Relaxed crystal structures

MnFe2N3 (I-4m2), relaxed in r2SCAN:
{"group": "I-4m2", "cell": {"a": 3.119, "c": 13.375}, "sites": [["Mn", "2a", 0, 0, 0], ["Fe", "4e", 0, 0, 0.3336], ["N", "4f", 0, 0.5, 0.0794], ["N", "2d", 0, 0.5, 0.75]]}

MnFe2N3 (Cmc21), relaxed in r2SCAN:
{"group": "Cmc2_1", "cell": {"a": 3.13, "b": 16.322, "c": 5.168}, "sites": [["Mn", "4a", 0, 0.9445, 0], ["Fe", "4a", 0, 0.2775, 0.0283], ["Fe", "4a", 0, 0.6097, 0.0126], ["N", "4a", 0, 0.9471, 0.3675], ["N", "4a", 0, 0.2786, 0.4006], ["N", "4a", 0, 0.6106, 0.395]]}

MnFe3N4 (P3m1), relaxed in r2SCAN:
{"group": "P3m1", "cell": {"a": 3.128, "c": 10.356}, "sites": [["Mn", "1a", 0, 0, 0], ["Fe", "1b", "1/3", "2/3", 0.2496], ["Fe", "1c", "2/3", "1/3", 0.4984], ["Fe", "1b", "1/3", "2/3", 0.7493], ["N", "1a", 0, 0, 0.1871], ["N", "1b", "1/3", "2/3", 0.4358], ["N", "1c", "2/3", "1/3", 0.6853], ["N", "1b", "1/3", "2/3", 0.9381]]}

Mn2N (P4/nmm), relaxed in r2SCAN:
{"group": "P4/nmm", "origin": 2, "cell": {"a": 2.95, "c": 7.732}, "sites": [["Mn", "2c", 0.25, 0.25, 0.1307], ["Mn", "2c", 0.25, 0.25, 0.6067], ["N", "2c", 0.25, 0.25, 0.8571]]}

Mn5N2 (I4/mmm), relaxed in r2SCAN:
{"group": "I4/mmm", "cell": {"a": 2.935, "c": 18.623}, "sites": [["Mn", "2a", 0, 0, 0], ["Mn", "4e", 0, 0, 0.4124], ["Mn", "4e", 0, 0, 0.195], ["N", "4e", 0, 0, 0.3085]]}

Mn2N (P4/nmm), relaxed in PBE:
{"group": "P4/nmm", "origin": 2, "cell": {"a": 2.839, "c": 7.378}, "sites": [["Mn", "2c", 0.25, 0.25, 0.1505], ["Mn", "2c", 0.25, 0.25, 0.5996], ["N", "2c", 0.25, 0.25, 0.8535]]}

Mn5N3 (I4/mmm), relaxed in r2SCAN:
{"group": "I4/mmm", "cell": {"a": 2.96, "c": 19.572}, "sites": [["Mn", "2a", 0, 0, 0], ["Mn", "4e", 0, 0, 0.3944], ["Mn", "4e", 0, 0, 0.2078], ["N", "2b", 0, 0, 0.5], ["N", "4e", 0, 0, 0.109]]}
